Relaxed structures: Fddd Sc2Te3(001) on Pm-3m Ca3PN(110)

2 cells of Sc2Te3(001) on 3 of Ca3PN(110), with [100] along [1-11]; the film is strained by −1.5% and −1.6% in the plane and +0.9% along its normal. The learned potential PET-MAD placed the film on the substrate, for up to three pairs of terminations. DFT then relaxed up to 6 Å on each side of the interface, with the rest of the substrate held and the rest of the film rigid, and the same atoms of each slab alone.

The interface (63 Ca, 21 N, 21 P, 32 Sc and 48 Te atoms), relaxed in r2SCAN+rVV10:
185
Lattice="4.6974 6.6432 0 -9.3948 6.6432 0 0 0 60.48" pbc="T T F"
Ca -7.052 5.434 6.766
Ca -2.354 5.434 6.766
Ca 2.343 5.434 6.766
Ca -0.003 3.083 7.801
N -2.353 3.471 7.826
N 2.345 3.471 7.826
Ca -4.7 9.726 7.801
Ca -0.003 9.726 7.801
N -2.353 10.114 7.826
P -4.705 6.525 8.112
P -0.007 6.525 8.112
P -4.705 13.168 8.112
Ca -7.046 8.063 9.289
Ca -2.349 8.063 9.289
Ca 2.348 8.064 9.289
Ca -2.349 4.696 9.793
Ca 2.348 4.696 9.793
Ca -2.349 11.339 9.793
Ca 0 0.044 11.193
N -7.048 6.624 11.182
N -2.351 6.624 11.182
N 2.346 6.624 11.182
Ca -4.698 6.687 11.193
Ca 0 6.687 11.193
P -0.007 3.273 11.255
P -4.704 9.916 11.255
P -0.007 9.916 11.255
Ca -2.349 1.661 12.836
Ca -7.046 4.982 12.836
Ca -2.349 4.982 12.836
Ca 2.349 4.982 12.836
Ca -7.046 8.304 12.836
Ca -2.349 8.304 12.836
P 0 0 14.497
Ca -4.697 3.322 14.497
N -2.349 3.322 14.497
Ca 0 3.322 14.497
N 2.349 3.322 14.497
P -4.697 6.643 14.497
P 0 6.643 14.497
Ca -4.697 9.965 14.497
N -2.349 9.965 14.497
Ca -2.349 1.661 16.158
Ca -7.046 4.982 16.158
Ca -2.349 4.982 16.158
Ca 2.349 4.982 16.158
Ca -7.046 8.304 16.158
Ca -2.349 8.304 16.158
Ca 0 0 17.819
P -4.697 3.322 17.819
P 0 3.322 17.819
N -7.046 6.643 17.819
Ca -4.697 6.643 17.819
N -2.349 6.643 17.819
Ca 0 6.643 17.819
N 2.349 6.643 17.819
P -4.697 9.965 17.819
Ca -2.349 1.661 19.48
Ca -7.046 4.982 19.48
Ca -2.349 4.982 19.48
Ca 2.349 4.982 19.48
Ca -7.046 8.304 19.48
Ca -2.349 8.304 19.48
P 0 0 21.14
Ca -4.697 3.322 21.14
N -2.349 3.322 21.14
Ca 0 3.322 21.14
N 2.349 3.322 21.14
P -4.697 6.643 21.14
P 0 6.643 21.14
Ca -4.697 9.965 21.14
N -2.349 9.965 21.14
Ca -2.349 1.661 22.801
Ca -7.046 4.982 22.801
Ca -2.349 4.982 22.801
Ca 2.349 4.982 22.801
Ca -7.046 8.304 22.801
Ca -2.349 8.304 22.801
P -0.138 3.249 24.355
P -4.691 3.324 24.393
Ca -4.687 6.63 24.361
Ca -0.027 6.853 24.383
N -7.01 6.597 24.488
N -2.355 6.615 24.486
N 2.319 6.633 24.465
P -4.636 9.863 24.505
Ca -4.689 13.219 24.532
Ca 1.912 4.738 25.842
Ca -2.314 4.832 25.92
Ca -6.878 4.909 26.06
Ca -2.476 8.095 26.265
Ca 2.379 8.056 26.256
Ca -6.846 8.162 26.287
P -0.079 6.703 27.336
P -4.58 13.129 27.41
P -4.61 6.384 27.469
N 2.257 3.553 27.708
Ca -4.854 10.299 27.836
Ca 0.226 2.617 28.163
Ca -0.079 9.526 28.618
N -2.023 3.19 28.835
N -2.505 10.139 28.838
Ca 2.07 5.541 28.894
Ca -2.204 5.623 29.011
Ca -6.873 5.814 29.338
Sc -3.111 9.444 30.567
Sc -1.783 2.78 30.741
Te 0.876 1.279 30.95
Te -0.991 7.59 31.045
Te -5.662 10.88 30.983
Te -4.022 4.593 31.195
Te -0.199 4.37 32.804
Te -4.743 7.794 32.895
Te 2.166 7.63 33.021
Sc -7.135 9.409 33.017
Te -2.413 11.109 32.971
Sc -4.784 12.752 32.983
Sc -2.476 6.118 33.077
Sc -0.115 9.362 33.191
Sc -1.265 2.748 35.018
Sc -3.664 9.419 35.028
Te -8.294 7.718 35.076
Te -6.016 11.109 35.074
Te -3.606 4.441 35.153
Te -1.328 7.696 35.178
Te -0.128 4.447 37.149
Te -2.477 11.09 37.149
Te -4.79 7.727 37.153
Te 2.256 7.727 37.153
Sc -7.155 9.408 37.175
Sc -0.109 9.408 37.175
Sc -1.283 2.764 39.214
Te -3.614 4.46 39.226
Sc -5.982 6.084 39.244
Sc 1.064 6.084 39.244
Te -8.344 7.718 39.228
Te -1.298 7.719 39.228
Sc -3.632 9.408 39.214
Te -5.962 11.103 39.226
Te -0.134 4.433 41.305
Te -4.782 7.738 41.306
Te 2.264 7.738 41.306
Sc -7.155 9.408 41.279
Sc -0.108 9.408 41.279
Te -2.483 11.076 41.305
Te -3.613 4.419 43.387
Sc -5.981 6.086 43.415
Sc 1.065 6.086 43.415
Te -8.349 7.757 43.39
Te -1.303 7.757 43.39
Te -5.962 11.062 43.387
Te -0.125 4.396 45.469
Sc -2.456 6.086 45.479
Te -4.785 7.781 45.465
Te 2.261 7.781 45.465
Sc -7.155 9.407 45.453
Sc -0.109 9.407 45.453
Te -2.474 11.039 45.469
Sc -4.805 12.729 45.479
Te -3.614 4.405 47.542
Sc -5.981 6.086 47.519
Sc 1.065 6.086 47.519
Te -8.348 7.766 47.543
Te -1.302 7.766 47.543
Te -5.963 11.048 47.542
Te -0.102 4.423 49.631
Sc -2.458 6.086 49.563
Te -4.813 7.75 49.628
Te 2.233 7.75 49.628
Te -2.45 11.066 49.631
Sc -4.807 12.729 49.563
Te -3.705 4.315 51.56
Te -8.258 7.864 51.557
Te -1.212 7.864 51.557
Te -6.054 10.958 51.56
Sc -1.286 2.765 51.778
Sc -5.982 6.087 51.767
Sc 1.064 6.087 51.767
Sc -3.635 9.408 51.778
Sc -2.461 6.088 53.286
Sc -4.81 12.732 53.286
Te -0.223 4.502 53.845
Te -4.695 7.67 53.842
Te 2.351 7.67 53.842
Te -2.572 11.145 53.845

The strained slab of Fddd Sc2Te3(001) alone (32 Sc and 48 Te atoms), relaxed in r2SCAN+rVV10:
80
Lattice="4.6974 6.6432 0 -9.3948 6.6432 0 0 0 36" pbc="T T F"
Te -3.515 4.313 6.496
Te -8.446 7.79 6.496
Te -1.4 7.79 6.496
Te -5.864 10.956 6.496
Sc -1.283 2.73 7.008
Sc -3.632 9.373 7.008
Sc -2.457 6.052 8.565
Sc -7.155 9.373 8.581
Sc -0.109 9.373 8.581
Sc -4.806 12.695 8.565
Te -0.044 4.496 8.761
Te -4.871 7.606 8.761
Te 2.175 7.606 8.761
Te -2.393 11.139 8.761
Te -3.644 4.395 10.707
Te -8.316 7.708 10.707
Te -1.27 7.708 10.707
Te -5.993 11.038 10.707
Sc -1.284 2.729 10.775
Sc -3.632 9.372 10.775
Te -0.127 4.412 12.802
Te -4.789 7.692 12.806
Te 2.257 7.692 12.806
Sc -7.154 9.374 12.828
Sc -0.108 9.374 12.828
Te -2.476 11.055 12.802
Sc -1.282 2.73 14.866
Te -3.613 4.425 14.879
Sc -5.981 6.049 14.896
Sc 1.065 6.049 14.896
Te -8.343 7.684 14.88
Te -1.297 7.684 14.88
Sc -3.631 9.373 14.866
Te -5.961 11.068 14.879
Sc -7.154 9.374 16.932
Sc -0.108 9.374 16.932
Te -0.133 4.399 16.958
Te -4.781 7.704 16.959
Te 2.265 7.704 16.959
Te -2.482 11.042 16.958
Te -3.612 4.385 19.039
Te -8.348 7.722 19.043
Te -1.302 7.722 19.043
Te -5.961 11.028 19.039
Sc -5.98 6.051 19.067
Sc 1.066 6.051 19.067
Te -0.124 4.362 21.121
Sc -2.455 6.051 21.131
Te -4.784 7.747 21.117
Te 2.262 7.747 21.117
Sc -7.154 9.372 21.106
Sc -0.108 9.372 21.106
Te -2.473 11.005 21.121
Sc -4.804 12.694 21.131
Te -3.613 4.37 23.195
Sc -5.98 6.052 23.172
Sc 1.066 6.052 23.172
Te -8.348 7.732 23.196
Te -1.301 7.732 23.196
Te -5.962 11.014 23.195
Sc -2.457 6.051 25.215
Sc -4.806 12.694 25.215
Te -0.101 4.388 25.283
Te -4.812 7.715 25.281
Te 2.234 7.715 25.281
Te -2.449 11.031 25.283
Te -3.704 4.28 27.212
Te -8.257 7.829 27.209
Te -1.211 7.829 27.209
Te -6.053 10.924 27.212
Sc -1.285 2.731 27.431
Sc -5.981 6.053 27.42
Sc 1.065 6.053 27.42
Sc -3.634 9.374 27.431
Sc -2.46 6.054 28.938
Sc -4.809 12.697 28.938
Te -0.222 4.467 29.497
Te -4.694 7.635 29.495
Te 2.352 7.636 29.495
Te -2.571 11.11 29.497
